Relaxed structures from a DFT study of GeH4 adsorbed on bare Ir(111)

They can include metastable forms and reference structures, such as a clean host or a free molecule. Learned potentials proposed many of the starting structures, and made any amorphous part.

A slab (GeH4Ir64), relaxed in r2SCAN+rVV10 with the first 32 atoms held:
69
Lattice="10.8437 0 0 -5.4218 9.3909 0 0 0 24" pbc="T T F"
Ir 0 1.565 5
Ir 2.711 1.565 5
Ir 5.422 1.565 5
Ir 8.133 1.565 5
Ir -1.355 3.913 5
Ir 1.355 3.913 5
Ir 4.066 3.913 5
Ir 6.777 3.913 5
Ir -2.711 6.261 5
Ir 0 6.261 5
Ir 2.711 6.261 5
Ir 5.422 6.261 5
Ir -4.066 8.608 5
Ir -1.355 8.608 5
Ir 1.355 8.608 5
Ir 4.066 8.608 5
Ir 1.355 0.783 7.213
Ir 4.066 0.783 7.213
Ir 6.777 0.783 7.213
Ir 9.488 0.783 7.213
Ir 0 3.13 7.213
Ir 2.711 3.13 7.213
Ir 5.422 3.13 7.213
Ir 8.133 3.13 7.213
Ir -1.355 5.478 7.213
Ir 1.355 5.478 7.213
Ir 4.066 5.478 7.213
Ir 6.777 5.478 7.213
Ir -2.711 7.826 7.213
Ir 0 7.826 7.213
Ir 2.711 7.826 7.213
Ir 5.422 7.826 7.213
Ir 1.367 2.349 9.394
Ir 4.074 2.34 9.381
Ir 6.778 2.348 9.388
Ir -1.348 2.359 9.384
Ir -2.694 4.713 9.404
Ir -0.002 4.714 9.403
Ir 2.714 4.694 9.378
Ir 5.433 4.693 9.381
Ir -4.039 7.039 9.404
Ir -1.352 7.041 9.43
Ir 1.338 7.036 9.403
Ir 4.071 7.033 9.394
Ir -5.404 9.381 9.382
Ir -2.693 9.369 9.404
Ir -0.007 9.367 9.405
Ir 2.704 9.379 9.383
Ir -0.008 1.561 11.557
Ir 2.694 1.597 11.554
Ir 5.449 1.59 11.552
Ir 8.141 1.56 11.558
Ir -1.352 3.866 11.557
Ir 1.376 3.877 11.555
Ir 4.073 3.909 11.556
Ir 6.77 3.877 11.552
Ir 2.752 6.26 11.555
Ir 5.385 6.26 11.554
Ir -4.113 8.635 11.558
Ir 1.398 8.629 11.556
Ir 4.066 8.618 11.557
Ir -2.806 6.205 11.73
Ir 0.107 6.199 11.739
Ir -1.355 8.718 11.731
H 4.024 0.062 13.15
H 0.704 5.854 13.182
H 7.379 5.877 13.15
Ge -1.353 7.042 13.426
H -1.351 7.041 14.94

A slab (GeH4Ir64), relaxed in r2SCAN+rVV10 with the first 32 atoms held:
69
Lattice="10.8437 0 0 -5.4218 9.3909 0 0 0 24" pbc="T T F"
Ir 0 1.565 5
Ir 2.711 1.565 5
Ir 5.422 1.565 5
Ir 8.133 1.565 5
Ir -1.355 3.913 5
Ir 1.355 3.913 5
Ir 4.066 3.913 5
Ir 6.777 3.913 5
Ir -2.711 6.261 5
Ir 0 6.261 5
Ir 2.711 6.261 5
Ir 5.422 6.261 5
Ir -4.066 8.608 5
Ir -1.355 8.608 5
Ir 1.355 8.608 5
Ir 4.066 8.608 5
Ir 1.355 0.783 7.213
Ir 4.066 0.783 7.213
Ir 6.777 0.783 7.213
Ir 9.488 0.783 7.213
Ir 0 3.13 7.213
Ir 2.711 3.13 7.213
Ir 5.422 3.13 7.213
Ir 8.133 3.13 7.213
Ir -1.355 5.478 7.213
Ir 1.355 5.478 7.213
Ir 4.066 5.478 7.213
Ir 6.777 5.478 7.213
Ir -2.711 7.826 7.213
Ir 0 7.826 7.213
Ir 2.711 7.826 7.213
Ir 5.422 7.826 7.213
Ir -1.354 2.347 9.387
Ir 1.368 2.349 9.391
Ir 4.081 2.331 9.388
Ir 6.777 2.332 9.386
Ir -2.697 4.704 9.385
Ir 0.006 4.705 9.389
Ir 2.71 4.705 9.386
Ir 5.427 4.693 9.377
Ir -4.045 7.039 9.388
Ir -1.332 7.05 9.428
Ir 1.346 7.048 9.428
Ir 4.057 7.039 9.386
Ir -2.695 9.382 9.389
Ir 0.006 9.367 9.428
Ir 2.705 9.381 9.389
Ir 5.427 9.38 9.391
Ir 8.146 1.586 11.549
Ir -1.367 3.892 11.549
Ir 0 1.565 11.554
Ir 2.699 1.591 11.552
Ir 5.425 1.615 11.561
Ir 1.373 3.885 11.555
Ir 4.077 3.913 11.554
Ir 6.779 3.912 11.556
Ir -2.753 6.233 11.56
Ir 2.764 6.23 11.563
Ir 5.427 6.251 11.554
Ir -4.095 8.606 11.551
Ir 4.1 8.607 11.555
Ir 0.01 6.17 11.752
Ir 1.439 8.645 11.752
Ir -1.438 8.656 11.763
H 0.04 5.391 13.147
H 2.125 9.009 13.148
H -2.091 9.031 13.169
Ge 0.003 7.824 13.47
H 0.004 7.823 14.985

A slab (GeH4Ir64), relaxed in r2SCAN+rVV10 with the first 32 atoms held:
69
Lattice="10.8437 0 0 -5.4218 9.3909 0 0 0 24" pbc="T T F"
Ir 0 1.565 5
Ir 2.711 1.565 5
Ir 5.422 1.565 5
Ir 8.133 1.565 5
Ir -1.355 3.913 5
Ir 1.355 3.913 5
Ir 4.066 3.913 5
Ir 6.777 3.913 5
Ir -2.711 6.261 5
Ir 0 6.261 5
Ir 2.711 6.261 5
Ir 5.422 6.261 5
Ir -4.066 8.608 5
Ir -1.355 8.608 5
Ir 1.355 8.608 5
Ir 4.066 8.608 5
Ir 1.355 0.783 7.213
Ir 4.066 0.783 7.213
Ir 6.777 0.783 7.213
Ir 9.488 0.783 7.213
Ir 0 3.13 7.213
Ir 2.711 3.13 7.213
Ir 5.422 3.13 7.213
Ir 8.133 3.13 7.213
Ir -1.355 5.478 7.213
Ir 1.355 5.478 7.213
Ir 4.066 5.478 7.213
Ir 6.777 5.478 7.213
Ir -2.711 7.826 7.213
Ir 0 7.826 7.213
Ir 2.711 7.826 7.213
Ir 5.422 7.826 7.213
Ir -1.338 2.337 9.382
Ir 1.372 2.326 9.403
Ir 4.06 2.324 9.405
Ir 6.77 2.336 9.383
Ir -2.704 4.707 9.383
Ir 0.012 4.696 9.394
Ir 2.718 4.687 9.38
Ir 5.422 4.695 9.387
Ir 1.358 7.042 9.378
Ir 4.077 7.041 9.38
Ir -4.049 7.061 9.405
Ir -1.358 7.062 9.403
Ir -5.395 9.387 9.403
Ir -2.708 9.389 9.431
Ir -0.018 9.383 9.403
Ir 2.716 9.38 9.394
Ir -0.047 1.592 11.557
Ir 5.464 1.585 11.557
Ir 8.132 1.575 11.557
Ir -1.364 3.909 11.557
Ir 1.338 3.945 11.554
Ir 4.094 3.937 11.552
Ir 6.785 3.908 11.558
Ir -2.708 6.214 11.557
Ir 0.021 6.225 11.555
Ir 5.415 6.225 11.552
Ir 2.718 6.256 11.555
Ir 1.397 8.608 11.555
Ir 4.03 8.607 11.554
Ir 2.71 1.674 11.73
Ir -1.248 8.547 11.738
Ir -4.161 8.554 11.73
H 2.646 2.402 13.153
H -0.637 8.19 13.173
H 6.026 8.242 13.155
Ge -2.703 9.387 13.427
H -2.708 9.388 14.942

A slab (GeH4Ir64), relaxed in r2SCAN+rVV10 with the first 32 atoms held:
69
Lattice="10.8437 0 0 -5.4218 9.3909 0 0 0 24" pbc="T T F"
Ir 0 1.565 5
Ir 2.711 1.565 5
Ir 5.422 1.565 5
Ir 8.133 1.565 5
Ir -1.355 3.913 5
Ir 1.355 3.913 5
Ir 4.066 3.913 5
Ir 6.777 3.913 5
Ir -2.711 6.261 5
Ir 0 6.261 5
Ir 2.711 6.261 5
Ir 5.422 6.261 5
Ir -4.066 8.608 5
Ir -1.355 8.608 5
Ir 1.355 8.608 5
Ir 4.066 8.608 5
Ir 1.355 0.783 7.213
Ir 4.066 0.783 7.213
Ir 6.777 0.783 7.213
Ir 9.488 0.783 7.213
Ir 0 3.13 7.213
Ir 2.711 3.13 7.213
Ir 5.422 3.13 7.213
Ir 8.133 3.13 7.213
Ir -1.355 5.478 7.213
Ir 1.355 5.478 7.213
Ir 4.066 5.478 7.213
Ir 6.777 5.478 7.213
Ir -2.711 7.826 7.213
Ir 0 7.826 7.213
Ir 2.711 7.826 7.213
Ir 5.422 7.826 7.213
Ir 1.368 2.348 9.391
Ir 4.076 2.339 9.389
Ir 6.778 2.348 9.389
Ir -1.347 2.356 9.384
Ir -2.694 4.704 9.4
Ir 0 4.712 9.404
Ir 2.716 4.692 9.381
Ir 5.434 4.692 9.389
Ir -4.044 7.037 9.4
Ir -1.352 7.041 9.425
Ir 1.342 7.035 9.403
Ir 4.072 7.032 9.39
Ir -5.402 9.379 9.383
Ir -2.695 9.374 9.4
Ir 0 9.372 9.4
Ir 2.708 9.38 9.384
Ir -0.003 1.559 11.556
Ir 2.683 1.592 11.579
Ir 5.462 1.587 11.58
Ir 8.144 1.558 11.557
Ir -1.341 3.864 11.556
Ir 1.376 3.883 11.556
Ir 4.064 3.914 11.559
Ir 6.778 3.867 11.58
Ir 2.748 6.257 11.556
Ir 5.385 6.271 11.579
Ir -4.111 8.634 11.558
Ir 1.405 8.62 11.556
Ir 4.07 8.614 11.556
Ir -2.743 6.23 11.658
Ir -1.346 8.651 11.658
Ir 0.09 6.208 11.758
H 4.08 0.753 12.646
H 6.809 5.484 12.647
H 0.606 5.913 13.238
Ge -1.426 7.083 13.45
H -1.349 7.037 14.97

A slab (GeH4Ir64), relaxed in rev-vdW-DF2 with the first 32 atoms held:
69
Lattice="10.9141 0 0 -5.4571 9.4519 0 0 0 24.156" pbc="T T F"
Ir 0 1.575 5.033
Ir 2.729 1.575 5.033
Ir 5.457 1.575 5.033
Ir 8.186 1.575 5.033
Ir -1.364 3.938 5.033
Ir 1.364 3.938 5.033
Ir 4.092 3.938 5.033
Ir 6.821 3.938 5.033
Ir -2.729 6.302 5.033
Ir 0 6.302 5.033
Ir 2.729 6.302 5.033
Ir 5.457 6.302 5.033
Ir -4.092 8.664 5.033
Ir -1.364 8.664 5.033
Ir 1.364 8.664 5.033
Ir 4.092 8.664 5.033
Ir 1.364 0.788 7.26
Ir 4.092 0.788 7.26
Ir 6.821 0.788 7.26
Ir 9.55 0.788 7.26
Ir 0 3.15 7.26
Ir 2.729 3.15 7.26
Ir 5.457 3.15 7.26
Ir 8.186 3.15 7.26
Ir -1.364 5.514 7.26
Ir 1.364 5.514 7.26
Ir 4.092 5.514 7.26
Ir 6.821 5.514 7.26
Ir -2.729 7.877 7.26
Ir 0 7.877 7.26
Ir 2.729 7.877 7.26
Ir 5.457 7.877 7.26
Ir -1.357 2.371 9.445
Ir 6.822 2.363 9.45
Ir 2.734 4.723 9.442
Ir -5.439 9.442 9.443
Ir 2.726 9.442 9.444
Ir 1.376 2.364 9.451
Ir 4.101 2.356 9.451
Ir -2.713 4.735 9.462
Ir 0 4.743 9.466
Ir 5.468 4.723 9.451
Ir -4.071 7.083 9.462
Ir -1.361 7.087 9.484
Ir 1.35 7.081 9.466
Ir 4.098 7.079 9.451
Ir -2.713 9.436 9.462
Ir 0 9.434 9.463
Ir -0.004 1.57 11.632
Ir 8.197 1.569 11.632
Ir -1.351 3.89 11.633
Ir 1.385 3.907 11.633
Ir 4.092 3.939 11.635
Ir 2.766 6.299 11.633
Ir -4.138 8.691 11.635
Ir 1.413 8.677 11.632
Ir 4.096 8.671 11.632
Ir 2.699 1.603 11.654
Ir 5.498 1.598 11.655
Ir 6.822 3.892 11.655
Ir -2.762 6.272 11.728
Ir 5.419 6.313 11.654
Ir -1.355 8.709 11.728
Ir 0.091 6.249 11.824
H 4.103 0.755 12.731
H 6.855 5.519 12.731
H 0.641 5.934 13.303
Ge -1.433 7.129 13.54
H -1.343 7.082 15.077

A slab (GeH4Ir64), relaxed in vdW-DF2 with the first 32 atoms held:
69
Lattice="11.2731 0 0 -5.6365 9.7628 0 0 0 24.9504" pbc="T T F"
Ir 0 1.627 5.198
Ir 2.818 1.627 5.198
Ir 5.637 1.627 5.198
Ir 8.455 1.627 5.198
Ir -1.409 4.068 5.198
Ir 1.409 4.068 5.198
Ir 4.227 4.068 5.198
Ir 7.045 4.068 5.198
Ir -2.818 6.509 5.198
Ir 0 6.509 5.198
Ir 2.818 6.509 5.198
Ir 5.637 6.509 5.198
Ir -4.227 8.949 5.198
Ir -1.409 8.949 5.198
Ir 1.409 8.949 5.198
Ir 4.227 8.949 5.198
Ir 1.409 0.814 7.499
Ir 4.227 0.814 7.499
Ir 7.045 0.814 7.499
Ir 9.864 0.814 7.499
Ir 0 3.254 7.499
Ir 2.818 3.254 7.499
Ir 5.637 3.254 7.499
Ir 8.455 3.254 7.499
Ir -1.409 5.695 7.499
Ir 1.409 5.695 7.499
Ir 4.227 5.695 7.499
Ir 7.045 5.695 7.499
Ir -2.818 8.136 7.499
Ir 0 8.136 7.499
Ir 2.818 8.136 7.499
Ir 5.637 8.136 7.499
Ir -1.405 2.454 9.746
Ir 2.818 4.881 9.744
Ir -5.619 9.752 9.743
Ir 2.808 9.753 9.746
Ir 1.421 2.442 9.755
Ir 4.237 2.433 9.754
Ir 7.045 2.441 9.76
Ir -2.804 4.894 9.777
Ir -0.008 4.912 9.774
Ir 5.648 4.877 9.753
Ir -4.196 7.314 9.769
Ir -1.408 7.322 9.809
Ir 1.379 7.314 9.774
Ir 4.232 7.311 9.755
Ir -2.796 9.74 9.769
Ir -0.004 9.744 9.778
Ir -0.008 1.619 12.008
Ir 8.475 1.616 12.012
Ir 2.773 1.66 12
Ir -1.377 4.007 12.004
Ir 1.427 4.038 12.009
Ir 4.225 4.069 12.016
Ir 2.853 6.508 12.009
Ir 5.586 6.532 11.999
Ir -4.275 8.977 12.012
Ir 1.478 8.952 12.004
Ir 4.231 8.96 12.008
Ir 5.673 1.669 12.055
Ir 7.027 4.016 12.055
Ir -2.899 6.476 12.169
Ir -1.421 9.036 12.168
Ir 0.12 6.44 12.309
H 4.847 0.463 13.271
H 7.661 5.334 13.272
H 0.636 6.14 13.804
Ge -1.519 7.386 13.978
H -1.447 7.345 15.526

A slab (GeH4Ir64), relaxed in RPBE with the first 32 atoms held:
69
Lattice="10.9911 0 0 -5.4956 9.5186 0 0 0 24.3264" pbc="T T F"
Ir 0 1.586 5.068
Ir 2.748 1.586 5.068
Ir 5.496 1.586 5.068
Ir 8.244 1.586 5.068
Ir -1.373 3.966 5.068
Ir 1.373 3.966 5.068
Ir 4.121 3.966 5.068
Ir 6.869 3.966 5.068
Ir -2.748 6.346 5.068
Ir 0 6.346 5.068
Ir 2.748 6.346 5.068
Ir 5.496 6.346 5.068
Ir -4.121 8.725 5.068
Ir -1.373 8.725 5.068
Ir 1.373 8.725 5.068
Ir 4.121 8.725 5.068
Ir 1.373 0.794 7.311
Ir 4.121 0.794 7.311
Ir 6.869 0.794 7.311
Ir 9.617 0.794 7.311
Ir 0 3.173 7.311
Ir 2.748 3.173 7.311
Ir 5.496 3.173 7.311
Ir 8.244 3.173 7.311
Ir -1.373 5.553 7.311
Ir 1.373 5.553 7.311
Ir 4.121 5.553 7.311
Ir 6.869 5.553 7.311
Ir -2.748 7.932 7.311
Ir 0 7.932 7.311
Ir 2.748 7.932 7.311
Ir 5.496 7.932 7.311
Ir -1.367 2.389 9.508
Ir 1.385 2.381 9.514
Ir 4.13 2.372 9.514
Ir 6.869 2.38 9.513
Ir -2.732 4.77 9.526
Ir 0 4.778 9.53
Ir 2.752 4.757 9.505
Ir 5.506 4.756 9.513
Ir -4.099 7.133 9.526
Ir -1.372 7.138 9.547
Ir 1.358 7.13 9.53
Ir 4.126 7.128 9.514
Ir -5.477 9.508 9.507
Ir -2.732 9.502 9.526
Ir -0.001 9.499 9.526
Ir 2.743 9.508 9.508
Ir -0.004 1.581 11.709
Ir 2.718 1.615 11.733
Ir 5.536 1.61 11.735
Ir 8.253 1.581 11.71
Ir -1.36 3.915 11.71
Ir 1.395 3.935 11.71
Ir 6.869 3.919 11.735
Ir 4.119 3.968 11.713
Ir 2.786 6.343 11.71
Ir 5.456 6.357 11.733
Ir 1.425 8.739 11.71
Ir 4.124 8.732 11.709
Ir -4.17 8.753 11.712
Ir -2.784 6.315 11.817
Ir -1.365 8.772 11.817
Ir 0.093 6.292 11.922
H 4.134 0.76 12.8
H 6.905 5.559 12.8
H 0.611 5.995 13.413
Ge -1.447 7.181 13.635
H -1.365 7.135 15.176
